Relaxed structures from a DFT study of these cases:
- Sn on Ga's site with added H near the interface of amorphous HfO2 on amorphous InGaZnO4
- Sn on Ga's site near the interface of amorphous HfO2 on amorphous InGaZnO4

They can include metastable forms and reference structures, such as a clean host or a free molecule. Learned potentials proposed many of the starting structures, and made any amorphous part.

A periodic cell (Ga19HHf40In20O160SnZn20), relaxed in r2SCAN:
261
Lattice="11 0 0 0 11 0 0 0 26.3517" pbc="T T T"
O 7.875 1.035 0.04
O 6.066 8.392 0.106
In 1.752 9.309 0.212
O 4.41 5.706 0.436
O 5.191 0.077 0.452
Ga 0.897 4.348 0.698
O 3.46 8.261 0.673
O 10.382 5.582 0.814
In 9.513 2.184 0.859
Zn 5.236 2.019 0.973
O 0.242 7.956 1.1
O 7.638 9.784 1.526
Zn 6.997 7.511 1.601
O 7.198 5.432 1.695
In 4.854 9.567 1.821
In 9.721 9.61 1.808
O 0.775 10.307 1.812
In 1.903 1.053 1.884
Zn 7.27 0.602 2.046
O 0.81 2.874 1.986
O 1.873 5.39 1.953
O 3.679 2.161 2.187
Ga 9.03 5.502 2.172
In 3.678 6.601 2.216
O 6.642 2.434 2.304
O 8.82 7.464 2.254
Ga 0.698 6.785 2.461
O 9.264 0.88 2.627
O 9.239 3.65 2.603
O 5.391 7.76 2.809
O 3.215 10.458 2.822
Zn 2.941 3.778 2.884
Zn 6.174 4.205 2.869
O 2.011 7.845 3.136
O 5.86 10.876 3.39
O 4.504 4.88 3.456
O 10.466 5.899 3.539
Ga 1.619 9.634 3.566
Zn 4.237 0.945 3.705
Zn 8.143 2.459 3.806
In 0.107 3.845 3.778
O 10.366 9.361 3.861
O 1.238 0.646 4.083
In 9.193 7.634 4.42
In 10.204 0.417 4.577
O 1.996 4.015 4.581
O 7.704 6.024 4.589
In 5.834 7.221 4.794
Ga 6.87 10.396 4.82
O 3.701 6.827 4.949
O 6.737 3.26 4.968
O 7.371 8.679 4.959
O 8.186 0.697 5.23
O 10.185 2.678 5.206
O 3.746 1.755 5.381
O 2.129 9.466 5.427
In 3.646 4.812 5.555
Ga 7.226 4.776 5.856
O 10.55 7.372 6.009
In 2.032 0.678 6.086
Zn 5.44 2.148 6.058
Ga 3.041 8.019 6.128
O 5.983 0.079 6.308
O 5.632 5.597 6.334
O 10.986 10.781 6.486
O 4.821 8.459 6.701
Zn 0.526 8.882 6.7
Ga 10.589 3.093 6.963
Ga 7.735 0.95 7.094
O 8.325 4.742 7.333
H 8.438 7.533 7.303
O 0.03 4.82 7.479
Sn 9.65 6.328 7.474
O 1.966 7.517 7.519
Ga 4.885 10.139 7.458
O 0.986 1.974 7.596
O 3.254 4.51 7.585
O 6.456 2.225 7.701
O 3.148 10.727 7.696
O 9.187 2.135 7.78
Zn 5.487 6.92 7.78
Zn 1.744 5.664 8.105
O 8.449 10.547 8.067
In 10.388 0.39 8.44
O 7.055 7.247 8.84
O 0.578 9.552 8.838
In 7.772 3.438 8.943
O 5.734 10.411 9.041
Zn 1.99 2.272 9.17
Ga 2.378 9.986 9.238
Ga 4.158 4.511 9.285
O 4.457 6.403 9.309
In 7.51 9.182 9.303
Zn 5.476 1.378 9.442
O 10.31 6.738 9.393
O 3.906 2.657 9.546
O 6.067 4.444 10.044
O 3.636 8.899 10.01
O 2.338 5.393 10.13
Ga 10.893 8.417 10.145
O 2.134 0.456 10.274
O 7.158 1.93 10.286
O 10.08 0.931 10.411
O 9.032 3.985 10.554
Ga 3.11 7.137 10.552
O 9.234 9.066 10.634
In 6.266 6.562 10.66
Ga 9.624 5.71 10.795
O 1.324 2.74 10.961
O 1.39 7.934 11.111
Ga 4.882 9.84 11.136
O 6.46 8.797 11.157
O 5.035 0.668 11.317
In 8.306 0.625 11.368
Zn 0.635 0.621 11.567
In 3.36 1.826 11.574
O 8.171 6.432 11.645
Zn 6.688 3.3 11.715
Ga 1.675 4.399 11.651
O 10.973 5.207 11.93
O 4.49 6.746 11.923
O 3.48 3.909 12.127
In 9.816 3.229 12.438
In 8.549 8.442 12.582
O 0.249 9.95 12.558
O 4.183 9.412 12.805
O 7.893 2.162 12.884
Ga 4.417 5.214 12.917
Ga 1.04 8.336 12.994
O 6.156 4.531 13.146
O 8.068 10.504 13.051
O 10.746 1.566 13.198
O 2.605 1.004 13.323
O 10.371 7.485 13.373
O 1.99 6.689 13.464
Zn 5.483 8.254 13.498
O 1.177 3.919 13.597
Zn 7.743 5.779 13.724
O 7.178 7.607 13.858
O 9.369 4.591 13.992
Zn 10.245 10.725 13.954
Hf 0.206 5.719 14.136
Zn 3.25 10.328 14.172
Hf 1.406 2.123 14.467
Hf 7.404 0.964 14.633
O 4.232 5.503 14.742
O 1.826 8.858 14.749
O 5.637 2.253 15.064
Hf 2.968 7.13 15.28
O 4.687 8.21 15.332
Hf 5.66 4.23 15.405
O 8.95 10.876 15.405
O 0.651 0.315 15.516
O 8.411 2.354 15.723
O 7.331 5.198 15.682
O 6.072 10.825 15.72
O 2.861 2.612 15.842
O 1.63 5.646 15.839
O 0.066 2.797 15.926
O 10.18 6.013 15.916
O 3.331 10.734 16.068
Hf 9.181 4.26 16.2
Hf 4.508 1.263 16.525
Hf 9.987 1.155 16.578
Hf 1.287 9.738 16.721
Hf 5.829 9.034 16.775
O 7.506 8.044 16.926
O 2.383 7.852 17.141
O 10.789 8.258 17.13
O 5.367 4.268 17.335
Hf 1.758 3.355 17.478
Hf 0.585 6.411 17.451
O 10.876 4.337 17.653
O 10.474 10.604 17.825
O 5.08 7.399 17.909
O 5.843 1.464 18.031
O 8.298 4.611 17.964
Hf 6.743 6.105 18.143
Hf 9.029 8.752 18.137
O 9.321 1.982 18.305
O 3.461 2.275 18.26
O 2.237 10.26 18.354
O 5.093 9.917 18.518
O 2.107 5.142 18.553
O 7.95 10.402 18.556
O 1.017 1.979 18.653
Hf 3.535 8.495 19.008
Hf 5.211 3.209 19.149
O 8.114 7.178 19.195
Hf 9.822 3.78 19.307
O 10.583 6.123 19.321
Hf 9.662 0.421 19.645
Hf 6.304 0.246 19.743
Hf 2.55 0.839 19.677
O 5.836 5.287 19.693
O 1.658 7.767 19.686
O 9.973 8.932 19.971
O 6.838 2.495 20.157
O 4.552 1.267 20.366
Hf 1.386 5.762 20.375
O 8.63 4.778 20.541
O 0.506 0.169 20.608
O 2.993 9.92 20.609
O 0.424 4.029 20.718
O 4.26 7.59 20.651
O 9.677 2.206 20.771
O 4.155 3.825 20.781
O 8.102 0.168 20.921
Hf 9.261 6.688 20.913
Hf 0.789 9.12 21.037
O 2.266 1.992 21.377
O 5.982 9.914 21.435
Hf 4.68 5.712 21.579
Hf 7.537 3.526 21.73
O 0.166 7.02 21.749
Hf 0.378 2.237 21.868
O 7.9 7.822 21.851
O 2.555 5.925 21.983
Hf 4.181 9.212 22.244
Hf 4.122 2.326 22.309
O 6.519 5.193 22.274
Hf 7.896 9.773 22.387
O 2.082 8.684 22.595
O 10.073 9.544 22.559
O 4.025 0.211 22.827
O 6.157 2.407 22.862
O 8.967 5.644 22.862
O 5.092 7.377 23.084
O 4.158 4.283 23.201
O 8.699 2.906 23.273
O 0.611 0.809 23.441
Hf 1.541 6.957 23.447
O 0.402 3.395 23.512
Hf 7.255 6.714 23.55
O 8.515 0.11 23.998
O 7.258 8.752 24.111
O 3.265 2.112 24.278
Hf 9.695 4.423 24.355
Hf 10.399 10.416 24.361
O 6.121 0.295 24.548
O 3.958 9.254 24.509
Hf 7.297 1.991 24.576
O 0.099 6.023 24.581
O 2.961 6.332 24.705
Hf 4.124 0.233 24.851
O 5.899 5.822 24.872
O 0.616 8.629 24.872
Hf 1.206 2.055 24.991
Hf 4.016 4.346 25.166
O 8.487 6.339 25.258
Hf 4.593 7.409 25.314
O 8.254 3.589 25.643
O 5.58 3.049 25.702
Hf 7.266 10.016 25.778
O 10.788 0.805 25.909
O 10.766 3.333 25.915
Hf 10.161 7.273 25.857
O 9.305 9.254 25.9
O 2.277 3.682 25.994
O 2.386 0.388 26.093
Zn 6.869 4.84 26.24

A periodic cell (Ga19HHf40In20O160SnZn20, charge +1, net moment 1 μB), relaxed in r2SCAN:
261
Lattice="11 0 0 0 11 0 0 0 26.3517" pbc="T T T"
O 7.852 1.046 0.053
O 6.056 8.403 0.123
In 1.736 9.34 0.208
O 5.203 0.088 0.444
O 4.441 5.697 0.411
O 3.443 8.271 0.625
Ga 0.902 4.377 0.691
In 9.497 2.204 0.839
O 10.381 5.631 0.812
Zn 5.264 2.017 0.969
O 0.141 8.024 1.12
O 7.678 9.766 1.525
Zn 6.983 7.541 1.619
O 7.182 5.434 1.729
In 4.812 9.582 1.787
In 9.748 9.677 1.806
O 0.798 10.348 1.813
In 1.927 1.09 1.895
O 1.865 5.447 1.92
O 0.87 2.938 2.015
Zn 7.292 0.59 2.068
In 3.661 6.603 2.133
O 3.714 2.185 2.186
Ga 9.045 5.534 2.152
O 6.63 2.416 2.386
Ga 0.713 6.854 2.439
O 8.72 7.412 2.435
O 9.286 0.899 2.594
O 9.251 3.705 2.609
Zn 6.086 4.192 2.803
O 5.34 7.778 2.796
O 3.236 10.491 2.847
Zn 2.891 3.779 2.874
O 2.043 7.919 3.064
O 4.462 4.917 3.429
O 5.884 10.822 3.384
O 10.547 5.994 3.574
Ga 1.63 9.678 3.578
Zn 4.299 0.97 3.698
Zn 8.149 2.537 3.836
In 0.094 3.922 3.79
O 10.377 9.385 3.868
O 1.257 0.667 4.072
In 9.248 7.673 4.486
In 10.217 0.462 4.559
O 1.98 3.985 4.602
In 5.527 7.444 4.815
Ga 6.886 10.373 4.83
O 3.502 6.811 5.002
O 6.79 3.335 5.063
O 7.301 8.599 5.055
O 8.18 0.697 5.202
O 10.164 2.679 5.155
O 3.774 1.795 5.364
In 3.66 4.781 5.516
O 8.623 5.851 5.487
O 2.04 9.473 5.462
In 2.038 0.751 6.073
Zn 5.439 2.191 6.094
Ga 7.263 4.775 6.059
O 5.711 5.774 6.121
Ga 2.891 8.012 6.194
O 5.98 0.08 6.296
O 10.017 7.894 6.455
O 10.991 10.942 6.498
O 4.707 8.48 6.69
Zn 0.475 9.038 6.822
Ga 10.63 3.102 6.892
H 7.561 8.195 6.961
Ga 7.746 1.017 7.055
O 10.982 4.859 7.352
Sn 9.486 6.245 7.377
Ga 4.848 10.176 7.434
O 1.031 2.073 7.585
O 3.36 4.63 7.58
O 1.82 7.511 7.565
O 6.449 2.228 7.739
O 9.18 2.248 7.741
Zn 5.559 6.941 7.711
O 3.123 10.774 7.697
O 7.955 4.969 7.819
O 7.458 7.719 7.818
Zn 1.719 5.632 8.055
O 8.473 10.656 8.055
In 10.389 0.498 8.46
O 0.555 9.624 8.855
O 5.709 10.397 9.021
In 7.794 3.352 9.087
Zn 1.987 2.325 9.186
Ga 2.355 10.038 9.242
Ga 4.211 4.542 9.305
O 4.713 6.465 9.303
O 10.176 6.741 9.289
In 7.549 9.288 9.279
Zn 5.451 1.374 9.44
O 3.9 2.685 9.551
O 3.586 8.898 9.981
O 2.467 5.417 10.081
Ga 10.866 8.377 10.057
O 6.031 4.398 10.196
O 2.098 0.493 10.287
O 10.071 0.98 10.437
O 7.122 1.869 10.36
O 9.101 3.929 10.628
Ga 3.107 7.166 10.555
O 9.229 9.077 10.605
Ga 9.665 5.67 10.742
In 6.245 6.458 10.841
O 1.295 2.795 10.947
O 6.408 8.628 10.927
O 1.344 7.899 11.073
Ga 4.889 9.8 11.068
O 4.982 0.629 11.276
In 8.331 0.6 11.429
O 8.214 6.451 11.539
Zn 0.616 0.571 11.583
In 3.339 1.826 11.572
Ga 1.687 4.436 11.632
Zn 6.642 3.222 11.82
O 0.039 5.301 11.893
O 4.417 6.72 11.935
O 3.43 3.893 12.194
In 9.886 3.201 12.461
O 0.193 9.896 12.549
In 8.623 8.421 12.573
O 4.251 9.408 12.776
O 7.9 2.131 12.931
Ga 4.358 5.21 12.966
Ga 1.028 8.295 12.97
O 7.926 10.422 13.038
O 10.745 1.5 13.208
O 6.125 4.554 13.165
O 2.583 0.973 13.308
O 10.366 7.474 13.42
O 1.995 6.664 13.456
O 1.083 3.874 13.584
Zn 5.524 8.308 13.56
O 7.18 7.548 13.743
Zn 7.759 5.739 13.757
O 9.367 4.581 13.975
Zn 10.304 10.673 14.012
Hf 0.204 5.702 14.146
Zn 3.265 10.306 14.143
Hf 1.404 2.095 14.477
Hf 7.393 0.93 14.642
O 1.838 8.852 14.715
O 4.221 5.497 14.786
O 5.627 2.239 15.067
Hf 2.968 7.135 15.282
O 4.699 8.209 15.345
Hf 5.654 4.214 15.422
O 8.954 10.85 15.385
O 0.648 0.298 15.519
O 8.398 2.327 15.741
O 7.332 5.178 15.693
O 6.057 10.806 15.73
O 2.855 2.607 15.835
O 1.62 5.649 15.825
O 0.057 2.771 15.933
O 10.166 5.989 15.921
O 3.316 10.725 16.047
Hf 9.178 4.233 16.213
Hf 4.501 1.244 16.526
Hf 9.973 1.138 16.583
Hf 1.299 9.727 16.722
Hf 5.839 9.025 16.806
O 7.516 8.031 16.913
O 2.387 7.851 17.133
O 10.793 8.248 17.117
O 5.368 4.267 17.347
Hf 0.575 6.398 17.446
Hf 1.756 3.343 17.482
O 10.876 4.323 17.654
O 10.475 10.591 17.825
O 5.087 7.395 17.919
O 5.843 1.457 18.026
O 8.301 4.595 17.973
Hf 6.75 6.093 18.149
Hf 9.036 8.745 18.133
O 9.325 1.972 18.31
O 3.46 2.263 18.252
O 2.241 10.26 18.349
O 2.106 5.136 18.543
O 5.087 9.919 18.527
O 7.945 10.39 18.544
O 1.016 1.977 18.666
Hf 3.537 8.491 19.013
Hf 5.21 3.2 19.148
O 8.12 7.173 19.191
Hf 9.828 3.773 19.316
O 10.588 6.117 19.318
Hf 9.67 0.413 19.649
Hf 6.309 0.249 19.739
Hf 2.551 0.836 19.681
O 5.847 5.28 19.699
O 1.663 7.764 19.681
O 9.979 8.923 19.968
O 6.84 2.489 20.153
O 4.554 1.271 20.362
Hf 1.392 5.758 20.368
O 0.511 0.164 20.611
O 8.643 4.779 20.552
O 2.991 9.918 20.606
O 0.43 4.029 20.721
O 4.266 7.591 20.65
O 9.681 2.2 20.777
O 4.15 3.828 20.771
O 8.105 0.164 20.912
Hf 9.268 6.697 20.911
Hf 0.796 9.115 21.035
O 2.268 1.994 21.375
O 5.982 9.923 21.434
Hf 4.689 5.712 21.571
Hf 7.535 3.526 21.723
O 0.175 7.022 21.744
O 7.904 7.835 21.845
Hf 0.383 2.239 21.871
O 2.562 5.923 21.976
Hf 4.185 9.22 22.239
Hf 4.123 2.333 22.301
O 6.531 5.199 22.269
Hf 7.889 9.783 22.389
O 2.088 8.683 22.595
O 10.068 9.552 22.559
O 4.019 0.224 22.818
O 6.158 2.411 22.861
O 8.983 5.67 22.869
O 5.094 7.378 23.074
O 4.17 4.291 23.189
O 8.693 2.927 23.277
O 0.624 0.819 23.444
Hf 1.556 6.953 23.436
O 0.397 3.399 23.517
Hf 7.266 6.722 23.539
O 8.512 0.131 23.994
O 7.237 8.761 24.111
O 3.275 2.131 24.277
Hf 9.702 4.432 24.352
Hf 10.395 10.433 24.35
O 6.123 0.305 24.54
O 3.981 9.266 24.487
Hf 7.293 2.003 24.574
O 0.115 6.027 24.579
O 2.977 6.334 24.699
Hf 4.128 0.246 24.837
O 5.92 5.832 24.859
O 0.625 8.644 24.87
Hf 1.211 2.067 24.996
Hf 4.021 4.343 25.151
O 8.491 6.364 25.262
Hf 4.609 7.419 25.275
O 5.595 3.058 25.706
O 8.262 3.602 25.658
Hf 10.166 7.301 25.82
Hf 7.266 10.023 25.775
O 10.782 0.824 25.907
O 10.773 3.355 25.93
O 9.298 9.271 25.867
O 2.28 3.7 25.986
O 2.394 0.407 26.09
Zn 6.87 4.863 26.246

A periodic cell (Ga19HHf40In20O160SnZn20, charge +2), relaxed in r2SCAN:
261
Lattice="11 0 0 0 11 0 0 0 26.3517" pbc="T T T"
O 7.858 1.039 0.048
O 6.043 8.415 0.128
In 1.724 9.347 0.217
O 5.206 0.092 0.444
O 4.428 5.7 0.427
O 3.427 8.273 0.64
Ga 0.907 4.38 0.7
In 9.497 2.201 0.816
O 10.404 5.649 0.837
Zn 5.242 2.02 0.945
O 0.125 8.043 1.135
O 7.686 9.765 1.534
Zn 6.956 7.512 1.591
O 7.161 5.416 1.706
In 4.813 9.578 1.776
In 9.745 9.681 1.811
In 1.922 1.098 1.873
O 0.79 10.352 1.857
Zn 7.271 0.594 2.023
O 0.874 2.946 2.038
O 1.847 5.452 1.951
Ga 9.021 5.524 2.109
In 3.643 6.604 2.144
O 3.706 2.193 2.181
O 6.63 2.422 2.345
Ga 0.685 6.859 2.45
O 8.697 7.385 2.4
O 9.27 0.942 2.623
O 9.258 3.729 2.608
Zn 6.047 4.176 2.749
O 5.33 7.766 2.795
O 3.246 10.509 2.838
Zn 2.859 3.777 2.87
O 2.021 7.92 3.084
O 4.449 4.882 3.436
O 5.875 10.85 3.352
O 10.528 6.028 3.628
Ga 1.68 9.692 3.579
Zn 4.3 0.997 3.683
Zn 8.157 2.502 3.771
In 0.075 3.94 3.806
O 10.31 9.374 3.91
O 1.268 0.673 4.097
In 9.193 7.669 4.446
In 10.23 0.473 4.572
O 1.957 3.975 4.612
In 5.555 7.405 4.809
Ga 6.887 10.351 4.766
O 7.286 8.584 4.947
O 6.821 3.29 5.019
O 3.535 6.782 4.956
O 8.2 0.625 5.214
O 10.126 2.707 5.18
O 3.799 1.849 5.36
In 3.646 4.756 5.51
O 2.107 9.477 5.45
O 8.579 6.015 5.611
Ga 7.294 4.733 5.984
In 2.062 0.804 6.083
Zn 5.501 2.124 6.072
O 5.731 5.721 6.101
Ga 2.926 7.975 6.144
O 5.966 0.024 6.237
O 0.047 10.915 6.506
O 9.793 8.141 6.68
O 4.734 8.41 6.699
Zn 0.584 9.036 6.831
Ga 10.536 3.149 6.931
H 9.193 8.876 6.957
Ga 7.755 0.877 7.063
O 10.812 4.935 7.393
O 1.724 7.458 7.401
Ga 4.869 10.12 7.411
O 0.997 2.131 7.558
O 3.277 4.629 7.552
Sn 9.226 6.314 7.58
O 6.465 2.093 7.74
O 7.987 4.714 7.704
Zn 5.679 6.896 7.701
O 3.155 10.768 7.686
O 9.173 2.118 7.762
O 8.553 10.426 7.922
Zn 1.609 5.609 8.034
O 7.505 7.299 8.371
In 10.416 0.453 8.454
O 0.589 9.591 8.867
O 5.791 10.35 8.954
In 7.779 3.255 9.102
Zn 1.959 2.371 9.161
O 4.661 6.443 9.236
Ga 4.171 4.547 9.271
In 7.559 9.19 9.282
Ga 2.384 10.059 9.251
Zn 5.431 1.323 9.415
O 10.216 6.745 9.353
O 3.889 2.688 9.509
O 2.426 5.418 10.05
O 3.601 8.89 9.955
O 6.045 4.388 10.137
Ga 10.88 8.4 10.123
O 2.055 0.526 10.24
O 10.056 0.946 10.41
O 7.092 1.809 10.39
Ga 3.127 7.144 10.53
O 9.072 3.925 10.633
O 9.233 9.094 10.638
In 6.292 6.474 10.679
Ga 9.648 5.667 10.788
O 1.286 2.813 10.931
O 6.41 8.638 10.969
O 1.378 7.901 11.082
Ga 4.88 9.754 11.102
O 4.898 0.58 11.189
In 8.354 0.582 11.459
In 3.318 1.843 11.541
Zn 0.613 0.579 11.576
Ga 1.689 4.448 11.636
O 8.192 6.442 11.574
Zn 6.674 3.234 11.808
O 0.031 5.288 11.906
O 4.466 6.704 11.862
O 3.446 3.909 12.149
In 9.89 3.205 12.479
O 0.21 9.891 12.531
In 8.611 8.418 12.606
O 4.242 9.374 12.797
O 7.926 2.128 12.927
Ga 4.401 5.218 12.922
Ga 1.051 8.291 12.977
O 7.881 10.414 13.041
O 10.762 1.494 13.186
O 6.14 4.528 13.156
O 2.596 0.976 13.285
O 2.006 6.655 13.447
O 10.38 7.473 13.406
O 1.102 3.872 13.576
Zn 5.542 8.29 13.572
Zn 7.747 5.732 13.744
O 7.202 7.555 13.809
O 9.374 4.585 13.977
Zn 10.357 10.666 14.02
Zn 3.27 10.31 14.148
Hf 0.212 5.701 14.151
Hf 1.429 2.096 14.476
Hf 7.404 0.925 14.65
O 4.237 5.506 14.742
O 1.844 8.846 14.711
O 5.639 2.234 15.065
Hf 2.979 7.127 15.276
Hf 5.646 4.211 15.418
O 4.704 8.207 15.354
O 8.982 10.851 15.364
O 0.669 0.296 15.51
O 8.414 2.322 15.741
O 7.331 5.161 15.682
O 6.074 10.803 15.739
O 2.874 2.613 15.826
O 1.63 5.644 15.823
O 0.075 2.769 15.921
O 10.174 5.988 15.92
O 3.324 10.728 16.044
Hf 9.176 4.235 16.212
Hf 4.515 1.241 16.527
Hf 9.99 1.141 16.579
Hf 1.305 9.719 16.726
Hf 5.848 9.021 16.811
O 7.521 8.019 16.922
O 2.393 7.846 17.129
O 10.8 8.243 17.12
O 5.362 4.269 17.344
Hf 0.584 6.393 17.447
Hf 1.763 3.34 17.479
O 10.88 4.316 17.65
O 10.483 10.588 17.82
O 5.091 7.393 17.926
O 5.852 1.458 18.028
O 8.303 4.598 17.974
Hf 9.041 8.738 18.136
O 3.465 2.258 18.248
Hf 6.753 6.093 18.155
O 9.332 1.971 18.304
O 2.249 10.253 18.349
O 2.11 5.13 18.543
O 5.091 9.918 18.528
O 7.952 10.385 18.542
O 1.023 1.968 18.656
Hf 3.543 8.486 19.012
Hf 5.21 3.199 19.146
O 8.122 7.17 19.198
Hf 9.831 3.775 19.314
O 10.592 6.11 19.318
Hf 9.672 0.413 19.642
Hf 6.312 0.248 19.737
Hf 2.555 0.833 19.677
O 5.852 5.274 19.705
O 1.669 7.758 19.68
O 9.984 8.912 19.973
O 6.841 2.489 20.152
O 4.556 1.27 20.363
Hf 1.395 5.752 20.368
O 0.511 0.162 20.611
O 8.652 4.781 20.561
O 2.99 9.914 20.609
O 0.434 4.022 20.723
O 4.27 7.591 20.656
O 9.685 2.197 20.769
O 4.15 3.827 20.772
O 8.109 0.159 20.91
Hf 9.271 6.703 20.912
Hf 0.804 9.111 21.03
O 2.269 1.989 21.375
O 5.982 9.924 21.439
Hf 4.689 5.71 21.571
Hf 7.529 3.532 21.716
O 0.179 7.019 21.746
O 7.9 7.833 21.849
Hf 0.382 2.233 21.865
O 2.564 5.921 21.979
Hf 4.184 9.217 22.237
Hf 4.121 2.331 22.298
O 6.529 5.202 22.278
Hf 7.886 9.782 22.384
O 2.087 8.682 22.6
O 10.067 9.547 22.566
O 4.018 0.223 22.821
O 6.158 2.409 22.862
O 8.983 5.679 22.881
O 5.09 7.381 23.084
O 4.168 4.287 23.191
O 8.695 2.929 23.264
Hf 1.554 6.95 23.431
O 0.623 0.82 23.451
O 0.399 3.397 23.519
Hf 7.263 6.724 23.544
O 8.513 0.137 23.992
O 7.241 8.761 24.116
O 3.27 2.13 24.285
Hf 9.71 4.429 24.337
Hf 10.397 10.432 24.345
O 6.122 0.3 24.539
O 3.971 9.266 24.497
Hf 7.3 1.992 24.554
O 0.113 6.03 24.587
O 2.972 6.327 24.705
Hf 4.127 0.243 24.834
O 5.91 5.837 24.867
O 0.623 8.649 24.88
Hf 1.213 2.075 24.994
Hf 4.017 4.347 25.151
O 8.487 6.366 25.283
Hf 4.596 7.419 25.276
O 5.6 3.068 25.702
O 8.277 3.587 25.652
Hf 10.163 7.306 25.822
Hf 7.269 10.02 25.77
O 10.79 0.828 25.924
O 10.78 3.368 25.938
O 9.299 9.278 25.869
O 2.286 3.694 26.007
O 2.393 0.402 26.106
Zn 6.867 4.835 26.219
